Relaxed crystal structures

Ac6WO12 (R-3), relaxed in r2SCAN:
{"group": "R-3", "cell": {"a": 10.644, "c": 10.241}, "sites": [["Ac", "18f", 0.0494, 0.2557, 0.651], ["W", "3a", 0, 0, 0], ["O", "18f", 0.0401, 0.2287, 0.406], ["O", "18f", 0.0391, 0.1699, 0.8961]]}

La6ReO12 (R-3), relaxed in r2SCAN:
{"group": "R-3", "cell": {"a": 10.309, "c": 9.916}, "sites": [["La", "18f", 0.0479, 0.2558, 0.6491], ["Re", "3a", 0, 0, 0], ["O", "18f", 0.0374, 0.2278, 0.4046], ["O", "18f", 0.0406, 0.1763, 0.8956]]}

La6NbO12 (R-3), relaxed in PBEsol:
{"group": "R-3", "cell": {"a": 10.236, "c": 9.843}, "sites": [["La", "18f", 0.0527, 0.2606, 0.653], ["Nb", "3a", 0, 0, 0], ["O", "18f", 0.0397, 0.2279, 0.4048], ["O", "18f", 0.041, 0.1854, 0.8936]]}

La5ThNbO12 (P1), relaxed in r2SCAN:
{"group": "P1", "cell": {"a": 6.791, "b": 6.807, "c": 6.807, "alpha": 98.85, "beta": 98.14, "gamma": 98.58}, "sites": [["Nb", "1a", 0.0004, -0.0021, 0.0008], ["Th", "1a", 0.7031, 0.8611, 0.3918], ["La", "1a", 0.3948, 0.6996, 0.8569], ["La", "1a", 0.8616, 0.3946, 0.7037], ["La", "1a", 0.2994, 0.14, 0.6066], ["La", "1a", 0.6078, 0.3002, 0.1378], ["La", "1a", 0.1428, 0.6032, 0.298], ["O", "1a", 0.4519, 0.606, 0.1805], ["O", "1a", 0.1768, 0.4391, 0.588], ["O", "1a", 0.6006, 0.1689, 0.437], ["O", "1a", 0.5565, 0.4041, 0.8203], ["O", "1a", 0.8204, 0.5698, 0.4108], ["O", "1a", 0.4218, 0.8236, 0.5566], ["O", "1a", 0.9229, 0.025, 0.7073], ["O", "1a", 0.7063, 0.9353, 0.0482], ["O", "1a", 0.037, 0.7099, 0.935], ["O", "1a", 0.0571, 0.9585, 0.2944], ["O", "1a", 0.2855, 0.0702, 0.9653], ["O", "1a", 0.963, 0.2899, 0.0649]]}

Ac6TaO12 (R-3), relaxed in r2SCAN:
{"group": "R-3", "cell": {"a": 10.649, "c": 10.244}, "sites": [["Ac", "18f", 0.0538, 0.2596, 0.6553], ["Ta", "3a", 0, 0, 0], ["O", "18f", 0.0414, 0.2291, 0.4059], ["O", "18f", 0.0408, 0.1785, 0.8955]]}
